Relaxed crystal structures

SrPdSe (F-43m), relaxed in r2SCAN:
{"group": "F-43m", "cell": {"a": 6.639}, "sites": [["Sr", "4b", 0.5, 0.5, 0.5], ["Pd", "4c", 0.25, 0.25, 0.25], ["Se", "4a", 0, 0, 0]]}

Pd2ThSe2 (P-3m1), relaxed in r2SCAN:
{"group": "P-3m1", "cell": {"a": 4.366, "c": 6.679}, "sites": [["Th", "1a", 0, 0, 0], ["Pd", "2d", "1/3", "2/3", 0.7074], ["Se", "2d", "1/3", "2/3", 0.2597]]}

Pd2HfSe2 (P-3m1), relaxed in r2SCAN:
{"group": "P-3m1", "cell": {"a": 4.232, "c": 6.656}, "sites": [["Hf", "1a", 0, 0, 0], ["Pd", "2d", "1/3", "2/3", 0.7795], ["Se", "2d", "1/3", "2/3", 0.2709]]}

Ac8Pd9Se12 (I-42d), relaxed in r2SCAN:
{"group": "I-42d", "cell": {"a": 9.87, "c": 28.941}, "sites": [["Ac", "8c", 0, 0, 0.3324], ["Ac", "8d", 0.8547, 0.25, 0.125], ["Ac", "16e", 0.8471, 0.2643, 0.4652], ["Pd", "4b", 0, 0, 0.5], ["Pd", "8c", 0, 0, 0.1658], ["Pd", "8d", 0.3679, 0.25, 0.125], ["Pd", "16e", 0.4092, 0.3752, 0.466], ["Se", "16e", 0.0729, 0.8219, 0.8975], ["Se", "16e", 0.0786, 0.8364, 0.2349], ["Se", "16e", 0.0648, 0.8248, 0.5678]]}
